Relaxed structures from a DFT study of gaseous HfMe4; name: tetramethylhafnium

They can include metastable forms and fragments. An ion may have rearranged or come apart. Learned potentials proposed many of the starting structures.

The neutral form of HfMe4 (4 C, 12 H and 1 Hf atoms, singlet), relaxed in ωB97X-D3(BJ):
17
pbc="F F F"
Hf 0.002 0 -0.003
C 0.685 -1.319 -1.648
H 1.125 -0.741 -2.481
H -0.148 -1.914 -2.068
H 1.455 -2.035 -1.303
C 0.593 -0.878 1.944
H 0.766 -1.968 1.868
H 1.526 -0.426 2.33
H -0.187 -0.725 2.714
C -2.205 0.196 -0.079
H -2.699 -0.484 0.641
H -2.604 -0.045 -1.082
H -2.534 1.224 0.166
C 0.929 2.002 -0.22
H 1.264 2.403 0.754
H 0.219 2.735 -0.648
H 1.812 1.976 -0.885

The cation of HfMe4 (4 C, 12 H and 1 Hf atoms, charge +1, doublet), relaxed in ωB97X-D3(BJ):
17
pbc="F F F"
Hf 0.038 0.077 -0.002
C 0.653 -1.34 -1.504
H 0.794 -0.876 -2.498
H -0.13 -2.114 -1.613
H 1.591 -1.852 -1.222
C 0.493 -0.868 1.88
H 0.453 -1.966 1.754
H 1.504 -0.619 2.253
H -0.241 -0.594 2.66
C -2.114 0.104 -0.112
H -2.515 -0.764 0.444
H -2.469 0.026 -1.155
H -2.555 1.013 0.34
C 1.086 2.358 -0.294
H 1.558 2.426 0.697
H 0.145 2.9 -0.468
H 1.709 2.09 -1.16

The anion of HfMe4 (4 C, 12 H and 1 Hf atoms, charge -1, doublet), relaxed in ωB97X-D3(BJ):
17
pbc="F F F"
Hf -0.001 -0.001 0.001
C 0.389 -1.745 -1.444
H 0.058 -1.565 -2.485
H -0.211 -2.603 -1.059
H 1.442 -2.084 -1.485
C 1.132 -0.847 1.813
H 0.902 -1.903 2.052
H 2.214 -0.806 1.545
H 1.011 -0.262 2.745
C -2.183 0.404 -0.598
H -2.82 -0.5 -0.657
H -2.144 0.838 -1.625
H -2.71 1.139 0.04
C 0.661 2.188 0.229
H 0.146 2.572 1.141
H 0.366 2.85 -0.608
H 1.748 2.326 0.394
